Relaxed structures: ZrC on GaAs(110)

The contact is strained to fit the semiconductor's face, in one or more orientations, and the learned potential PET-MAD chose the terminations. DFT then relaxed each cell, with the semiconductor's middle held.

A periodic cell with two interfaces (As77C60Ga76Zr72), relaxed in r2SCAN:
285
Lattice="-8.0194 5.6706 0 -4.0097 -11.3412 0 -0.0486 5.7247 46.3275" pbc="T T T"
Ga -6.015 -8.506 0
As -8.019 -7.088 0
As -4.01 -7.088 0
Ga -10.024 -2.835 0
Ga -6.015 -2.835 0
Ga -2.005 -2.835 0
As -8.019 -1.418 0
As -4.01 -1.418 0
Ga -6.015 2.835 0
As -8.019 4.253 0
Ga -8.019 -5.671 2.005
Ga -4.01 -5.671 2.005
As -10.024 -4.253 2.005
As -6.015 -4.253 2.005
As -2.005 -4.253 2.005
Ga -8.019 0 2.005
Ga -4.01 0 2.005
As -6.015 1.418 2.005
As -2.005 1.418 2.005
Ga -8.019 5.671 2.005
Ga -6.015 -8.506 4.01
As -8.019 -7.088 4.01
As -4.01 -7.088 4.01
Ga -10.024 -2.835 4.01
Ga -6.015 -2.835 4.01
Ga -2.005 -2.835 4.01
As -8.019 -1.418 4.01
As -4.01 -1.418 4.01
Ga -6.015 2.835 4.01
As -8.019 4.253 4.01
Ga -8.019 -5.671 6.015
Ga -4.01 -5.671 6.015
As -10.024 -4.253 6.015
As -6.015 -4.253 6.015
As -2.005 -4.253 6.015
Ga -8.019 0 6.015
Ga -4.01 0 6.015
As -6.015 1.418 6.015
As -2.005 1.418 6.015
Ga -8.019 5.671 6.015
Ga -6.025 -8.529 8.036
As -8.033 -7.107 8.005
As -4.02 -7.091 7.99
Ga -10.042 -2.827 8.016
Ga -6.016 -2.79 7.994
Ga -1.956 -2.819 8.016
As -8.039 -1.41 8.015
As -3.978 -1.429 8.012
Ga -6.012 2.801 8.042
As -7.987 4.264 8.025
Ga -8.055 -5.593 9.925
Ga -3.948 -5.532 9.863
As -6.023 -4.267 9.928
As -10.063 -4.211 10.049
As -5.985 1.309 10.029
As -2.008 1.387 10.04
As -1.945 -4.177 10.058
Ga -3.985 -0.088 10.061
Ga -8.034 -0.04 10.053
Ga -8.012 5.66 10.05
As -4.021 -6.868 11.833
Ga -5.973 -8.365 11.897
As -7.998 -6.989 11.875
Ga -5.884 2.837 11.907
Ga -6.037 -3.043 12.024
Ga -10.178 -2.738 12.036
As -8.004 -1.552 12.02
As -7.937 4.169 12.02
As -4.115 -1.536 12.076
Ga -1.974 -2.881 12.206
Ga -3.985 -5.996 14.112
Ga -8.391 -6.33 14.191
Ga -7.709 -0.541 14.191
Ga -4.813 -0.45 14.185
As -9.875 1.28 14.237
Ga -1.517 2.477 14.169
Ga -7.224 4.98 14.198
As -5.943 -4.159 14.302
As -11.01 -3.636 14.279
As -5.458 2.203 14.302
As -2.221 0.04 14.469
Zr -6.746 -5.847 16.443
Zr -3.788 -4.434 16.437
Zr -6.428 -2.502 16.433
Zr -3.124 2.166 16.431
Zr -5.769 4.034 16.425
Zr -4.114 -7.776 16.473
Zr -9.446 -3.982 16.46
Zr -9.144 -0.61 16.495
Zr -6.143 0.748 16.468
Zr -8.804 2.675 16.461
Zr -8.478 5.999 16.489
Zr -3.412 -1.111 16.565
C -4.861 -5.99 17.642
C -7.513 -4.118 17.602
C -4.584 -2.71 17.638
C -10.218 -2.238 17.61
C -4.232 0.601 17.649
C -6.912 2.496 17.645
C -3.881 3.927 17.634
C -6.524 5.843 17.634
C -1.515 -1.276 17.692
C -7.265 -0.799 17.673
C -9.885 1.125 17.665
C -1.231 2.04 17.686
Zr -5.668 -4.273 19.117
Zr -2.656 -2.86 19.145
Zr -8.334 -2.376 19.123
Zr -5.343 -0.964 19.146
Zr -11.023 -0.483 19.134
Zr -2.317 0.469 19.148
Zr -8.012 0.933 19.133
Zr -5 2.351 19.119
Zr -1.991 3.757 19.121
Zr -7.661 4.232 19.131
Zr -4.655 5.638 19.115
Zr -7.334 7.53 19.137
C -4.098 -7.73 20.421
C -6.776 -5.839 20.418
C -3.768 -4.428 20.423
C -9.444 -3.951 20.411
C -6.442 -2.537 20.418
C -3.438 -1.119 20.435
C -9.116 -0.65 20.426
C -6.109 0.776 20.425
C -3.106 2.193 20.431
C -8.781 2.669 20.44
C -5.768 4.084 20.42
C -8.442 5.975 20.432
Zr -4.883 -6.001 21.815
Zr -7.556 -4.114 21.812
Zr -4.55 -2.693 21.819
Zr -10.227 -2.218 21.811
Zr -1.539 -1.273 21.817
Zr -7.224 -0.805 21.818
Zr -4.213 0.62 21.815
Zr -9.895 1.087 21.82
Zr -1.205 2.036 21.82
Zr -6.887 2.505 21.814
Zr -3.875 3.923 21.814
Zr -6.55 5.81 21.816
C -5.658 -4.268 23.162
C -2.654 -2.851 23.171
C -8.329 -2.375 23.164
C -5.328 -0.959 23.165
C -11.004 -0.487 23.169
C -2.319 0.459 23.169
C -8 0.931 23.165
C -4.99 2.353 23.165
C -1.983 3.769 23.165
C -7.661 4.241 23.17
C -4.656 5.663 23.163
C -7.33 7.547 23.167
Zr -4.098 -7.729 24.517
Zr -6.769 -5.84 24.517
Zr -3.767 -4.426 24.515
Zr -9.443 -3.947 24.51
Zr -6.437 -2.531 24.513
Zr -3.426 -1.115 24.511
Zr -9.112 -0.641 24.511
Zr -6.1 0.777 24.507
Zr -3.092 2.195 24.514
Zr -8.775 2.669 24.508
Zr -5.764 4.089 24.509
Zr -8.439 5.978 24.511
C -4.876 -5.996 25.91
C -7.548 -4.104 25.912
C -4.548 -2.693 25.913
C -10.223 -2.215 25.913
C -7.212 -0.803 25.898
C -4.206 0.615 25.901
C -9.893 1.089 25.917
C -1.199 2.04 25.908
C -6.884 2.505 25.901
C -3.875 3.933 25.903
C -9.556 4.394 25.908
C -6.548 5.817 25.906
Zr -5.656 -4.264 27.214
Zr -2.654 -2.859 27.211
Zr -8.327 -2.361 27.195
Zr -5.301 -0.953 27.189
Zr -11.015 -0.486 27.216
Zr -2.303 0.461 27.199
Zr -7.99 0.943 27.179
Zr -4.973 2.359 27.188
Zr -1.975 3.768 27.21
Zr -7.66 4.254 27.191
Zr -4.643 5.671 27.198
Zr -7.319 7.558 27.207
C -4.093 -7.712 28.699
C -6.795 -5.823 28.71
C -3.768 -4.415 28.713
C -9.455 -3.928 28.673
C -6.438 -2.549 28.685
C -3.433 -1.127 28.685
C -9.071 -0.654 28.678
C -6.096 0.8 28.66
C -3.068 2.185 28.661
C -8.797 2.65 28.661
C -5.771 4.093 28.662
C -8.413 5.951 28.675
Zr -7.179 -0.759 29.81
Zr -6.894 2.526 29.825
Zr -4.929 -6.015 29.906
Zr -7.569 -4.05 29.893
Zr -4.561 -2.722 29.919
Zr -10.22 -2.194 29.899
Zr -4.167 0.634 29.859
Zr -9.85 1.08 29.885
Zr -1.188 2.01 29.877
Zr -3.892 3.898 29.859
Zr -9.583 4.39 29.873
Zr -6.497 5.824 29.855
As -2.063 3.636 31.809
As -2.678 -3.157 31.949
As -2.208 0.44 31.955
As -7.794 1.049 31.974
As -5.311 2.099 31.992
As -5.967 -4.12 32.064
Ga -8.534 -1.396 32.083
Ga -11.181 -0.372 32.134
Ga -7.943 4.98 32.106
Ga -4.175 5.604 32.136
As -6.556 7.401 32.089
Ga -4.493 -0.848 32.156
Ga -6.047 -3.053 34.345
Ga -5.888 2.927 34.301
Ga -10.153 3.009 34.299
Ga -2.004 3.363 34.251
As -8.12 -1.756 34.412
As -11.856 -1.208 34.386
As -8.001 4.196 34.366
As -4.111 4.604 34.412
Ga -6.203 8.343 34.436
As -4.23 -1.417 34.484
As -2.052 1.565 36.102
Ga -8.078 -0.004 36.197
Ga -4.063 0.139 36.331
As -10.029 1.495 36.254
As -6.079 1.46 36.256
Ga -8.137 5.703 36.306
Ga -3.968 -5.589 36.422
As -6.031 -4.289 36.424
Ga -4.091 5.778 36.493
As -6.145 7.062 36.46
Ga -2.047 2.842 38.248
Ga -6.04 -2.746 38.319
As -8.059 -1.343 38.281
As -4.025 -1.338 38.302
Ga -10.059 2.878 38.301
Ga -6.107 2.877 38.288
As -8.102 4.309 38.32
As -4.069 4.241 38.357
Ga -6.063 8.594 38.351
As -8.072 9.957 38.351
Ga -4.058 -5.616 40.313
As -6.063 -4.199 40.313
Ga -8.068 0.054 40.313
Ga -4.058 0.054 40.313
As -10.073 1.472 40.313
As -6.063 1.472 40.313
As -2.053 1.472 40.313
Ga -8.068 5.725 40.313
Ga -4.058 5.725 40.313
As -6.063 7.142 40.313
Ga -6.063 -2.781 42.318
As -8.068 -1.363 42.318
As -4.058 -1.363 42.318
Ga -10.073 2.889 42.318
Ga -6.063 2.889 42.318
Ga -2.053 2.889 42.318
As -8.068 4.307 42.318
As -4.058 4.307 42.318
Ga -6.063 8.56 42.318
As -8.068 9.978 42.318
Ga -4.058 -5.616 44.323
As -6.063 -4.199 44.323
Ga -8.068 0.054 44.323
Ga -4.058 0.054 44.323
As -10.073 1.472 44.323
As -6.063 1.472 44.323
As -2.053 1.472 44.323
Ga -8.068 5.725 44.323
Ga -4.058 5.725 44.323
As -6.063 7.142 44.323

A periodic cell with two interfaces (As25C18Ga25Zr24), relaxed in r2SCAN:
92
Lattice="0 5.6706 0 -8.0194 0 0 1.7392 0.1317 37.7789" pbc="T T T"
Ga -6.015 2.835 0
Ga -2.005 2.835 0
As -4.01 4.253 0
As 0 4.253 0
As -6.015 1.418 2.005
As -2.005 1.418 2.005
Ga -4.01 5.671 2.005
Ga 0 5.671 2.005
Ga -6.015 2.835 4.01
Ga -2.005 2.835 4.01
As -4.01 4.253 4.01
As 0 4.253 4.01
As -6.015 1.418 6.015
As -2.005 1.418 6.015
Ga -4.01 5.671 6.015
Ga 0 5.671 6.015
Ga -6.085 2.827 8.012
Ga -2.017 2.815 8.036
As -0.024 4.233 7.969
As -4.048 4.222 8.059
Ga -4.138 0.184 9.9
As -1.931 1.272 9.975
Ga 0.165 5.579 9.989
As -6.068 1.633 10.127
Ga -1.729 2.436 12.109
As 0.273 3.989 12.086
As -4.687 5.562 12.341
Zr -7.092 1.303 13.108
Zr -4.312 3.042 13.19
Zr -1.91 5.226 13.193
C -0.432 0.354 14.734
C -5.791 2.216 14.671
C -3.1 4.081 14.766
Zr -7.137 4.123 14.919
Zr -4.436 0.325 14.981
Zr -1.754 2.215 14.97
Zr -7.122 1.262 16.518
C -3.097 1.275 16.501
Zr -4.441 3.163 16.521
C -0.407 3.177 16.457
C -5.794 5.049 16.465
Zr -1.771 5.06 16.523
Zr -4.443 0.329 18.204
C -0.428 0.333 18.162
C -5.781 2.217 18.163
Zr -1.77 2.215 18.213
Zr -7.114 4.104 18.205
C -3.107 4.104 18.169
Zr 0.902 1.267 19.823
Zr -4.441 3.164 19.822
Zr -1.769 5.049 19.822
C -3.108 1.269 19.866
C -0.426 3.163 19.862
C -5.78 5.05 19.867
Zr -4.439 0.32 21.502
C -0.42 0.33 21.549
Zr -1.771 2.218 21.509
C -3.114 4.102 21.545
Zr 0.901 4.103 21.513
C -5.776 2.219 21.579
Zr 0.899 1.268 23.08
Zr -4.436 3.155 23.079
Zr -1.769 5.057 23.054
C -3.114 1.268 23.297
C -0.453 3.146 23.299
C -5.773 5.052 23.352
Zr -4.353 0.278 24.861
Zr -1.74 2.209 24.875
Zr 0.838 4.16 24.873
As -1.848 4.898 25.769
Ga 0.988 1.281 25.938
Ga -4.723 3.06 25.992
Ga -5.896 5.146 27.407
As -0.612 2.117 27.553
As -4.304 1.4 27.807
Ga -2.11 0.269 27.945
As -6.287 4.396 29.725
Ga -4.336 2.941 29.778
Ga -0.256 3.011 29.777
As -2.299 4.363 29.799
Ga -6.28 0.132 31.764
Ga -2.27 0.132 31.764
As -4.275 1.549 31.764
As -0.266 1.549 31.764
Ga -4.275 2.967 33.769
Ga -0.266 2.967 33.769
As -6.28 4.385 33.769
As -2.27 4.385 33.769
Ga -6.28 0.132 35.774
Ga -2.27 0.132 35.774
As -4.275 1.549 35.774
As -0.266 1.549 35.774

A periodic cell with two interfaces (As58C40Ga56Zr51), relaxed in r2SCAN:
205
Lattice="0 5.6706 0 -16.0389 0 0 2.817 0.9624 41.8156" pbc="T T T"
Ga -14.034 2.835 0
Ga -10.024 2.835 0
Ga -6.015 2.835 0
Ga -2.005 2.835 0
As -12.029 4.253 0
As -8.019 4.253 0
As -4.01 4.253 0
As 0 4.253 0
As -14.034 1.418 2.005
As -10.024 1.418 2.005
As -6.015 1.418 2.005
As -2.005 1.418 2.005
Ga -12.029 5.671 2.005
Ga -8.019 5.671 2.005
Ga -4.01 5.671 2.005
Ga 0 5.671 2.005
Ga -14.034 2.835 4.01
Ga -10.024 2.835 4.01
Ga -6.015 2.835 4.01
Ga -2.005 2.835 4.01
As -12.029 4.253 4.01
As -8.019 4.253 4.01
As -4.01 4.253 4.01
As 0 4.253 4.01
As -14.034 1.418 6.015
As -10.024 1.418 6.015
As -6.015 1.418 6.015
As -2.005 1.418 6.015
Ga -12.029 5.671 6.015
Ga -8.019 5.671 6.015
Ga -4.01 5.671 6.015
Ga 0 5.671 6.015
Ga -6.024 2.841 8.021
Ga -1.993 2.849 8.02
Ga -14.032 2.876 7.971
Ga -10.02 2.87 7.976
As -12.026 4.243 7.993
As -4.012 4.244 7.986
As -8.021 4.263 8.06
As 0.008 4.269 8.063
As -6.003 1.361 10.01
As -2.014 1.353 10.005
As -13.963 1.475 9.957
As -10.088 1.454 9.952
Ga -12.034 5.662 9.965
Ga -8.151 5.64 10.112
Ga 0.143 5.663 10.105
Ga -4.002 5.408 10.205
Zr -4.002 2.976 11.552
Ga -13.733 2.215 12.251
Ga -10.201 2.168 12.255
As -15.052 4.638 12.31
As -12.148 4.649 12.268
As -9.007 4.652 12.305
Ga -1.425 1.788 12.377
Ga -6.647 1.87 12.357
As -5.846 4.613 12.493
As -2.101 4.583 12.496
Zr -3.986 5.737 14.435
Zr -10.422 5.773 14.419
Zr -12.023 2.93 14.48
Zr -8.756 2.921 14.498
Zr 0.76 2.913 14.527
Zr -7.208 5.745 14.486
Zr -0.78 5.734 14.524
Zr -13.626 5.78 14.455
Zr -5.563 2.919 14.615
Zr -2.415 2.912 14.634
C -12.025 1.044 15.685
C -8.833 1.031 15.696
C -5.588 0.999 15.735
C 0.828 1.03 15.726
C -13.635 3.872 15.687
C -10.405 3.876 15.665
C -2.39 0.995 15.757
C -7.2 3.869 15.759
C -3.987 3.905 15.775
C -0.784 3.859 15.79
Zr -13.62 1.983 17.204
Zr -10.422 1.987 17.175
Zr -7.208 1.974 17.208
Zr -3.986 1.953 17.239
Zr -12.024 4.824 17.184
Zr -8.821 4.821 17.182
Zr -5.601 4.822 17.213
Zr -2.378 4.814 17.243
Zr 0.825 4.809 17.226
Zr -0.779 1.965 17.252
C -12.025 2.933 18.51
C -8.821 2.935 18.501
C -5.597 2.928 18.527
C -13.62 5.768 18.524
C -10.427 5.773 18.493
C -7.211 5.771 18.509
C -3.986 5.765 18.544
C -2.379 2.919 18.558
C 0.823 2.924 18.551
C -0.775 5.758 18.557
Zr -12.03 1.049 19.917
Zr -8.828 1.049 19.885
Zr -5.594 1.044 19.902
Zr -2.374 1.04 19.948
Zr -13.625 3.881 19.938
Zr -10.431 3.886 19.889
Zr -7.211 3.882 19.884
Zr -3.982 3.874 19.917
Zr 0.824 1.037 19.961
Zr -0.77 3.873 19.96
C -13.627 1.995 21.336
C -10.431 1.999 21.279
C -7.209 2.004 21.259
C -3.98 1.989 21.301
C -12.03 4.83 21.315
C -8.822 4.835 21.256
C -5.593 4.83 21.273
C -2.375 4.822 21.339
C 0.819 4.83 21.346
C -0.773 1.989 21.351
Zr -7.209 5.78 22.547
Zr -12.027 2.95 22.639
Zr -8.823 2.957 22.556
Zr -5.593 2.952 22.565
Zr -10.43 5.779 22.597
Zr -3.983 5.772 22.61
Zr -2.379 2.946 22.654
Zr 0.82 2.942 22.696
Zr -13.624 5.787 22.683
Zr -0.774 5.782 22.69
C -8.794 1.046 24.018
C -5.617 1.043 24.027
C -7.205 3.923 24.009
C -11.984 1.069 24.144
C -10.414 3.892 24.085
C -3.995 3.885 24.092
C -2.424 1.067 24.154
C 0.817 1.064 24.207
C -13.627 3.91 24.187
C -0.778 3.906 24.194
Zr -7.208 2.002 25.143
Zr -8.792 4.858 25.246
Zr -10.377 1.999 25.253
Zr -4.031 1.989 25.264
Zr -5.622 4.848 25.255
Zr -13.595 2.035 25.402
Zr -0.813 2.033 25.408
Zr -11.97 4.826 25.384
Zr -2.436 4.826 25.391
Zr 0.821 4.838 25.419
As -7.222 3.567 27.341
As -7.198 6.077 27.324
As 0.802 2.725 27.495
As -11.464 2.904 27.518
As -2.99 2.977 27.507
Ga -4.13 5.938 27.562
Ga -10.253 5.974 27.56
Ga -13.082 6.104 27.663
Ga -1.308 6.076 27.657
Ga 0.816 3.741 29.757
Ga -7.206 4.03 29.764
As -9.402 5.245 29.801
As -5.008 5.242 29.806
Ga -11.34 3.76 29.872
Ga -3.072 3.756 29.881
As -13.288 5.213 29.898
As -1.121 5.207 29.904
As -7.205 2.403 31.677
Ga -9.25 0.997 31.772
Ga -5.163 0.995 31.775
As -11.267 2.348 31.84
As -3.142 2.342 31.845
As 0.818 2.381 31.808
Ga -13.261 0.952 31.872
Ga -1.143 0.952 31.873
Ga -11.207 3.813 33.804
Ga -7.208 3.774 33.753
Ga -3.204 3.813 33.804
Ga 0.815 3.794 33.808
As -13.226 5.196 33.836
As -9.196 5.228 33.776
As -5.219 5.224 33.778
As -1.184 5.195 33.836
Ga -13.222 0.962 35.801
Ga -9.212 0.962 35.801
Ga -5.202 0.962 35.801
Ga -1.193 0.962 35.801
As -11.217 2.38 35.801
As -7.207 2.38 35.801
As -3.198 2.38 35.801
As 0.812 2.38 35.801
Ga -11.217 3.798 37.806
Ga -7.207 3.798 37.806
Ga -3.198 3.798 37.806
Ga 0.812 3.798 37.806
As -13.222 5.215 37.806
As -9.212 5.215 37.806
As -5.202 5.215 37.806
As -1.193 5.215 37.806
Ga -13.222 0.962 39.811
Ga -9.212 0.962 39.811
Ga -5.202 0.962 39.811
Ga -1.193 0.962 39.811
As -11.217 2.38 39.811
As -7.207 2.38 39.811
As -3.198 2.38 39.811
As 0.812 2.38 39.811
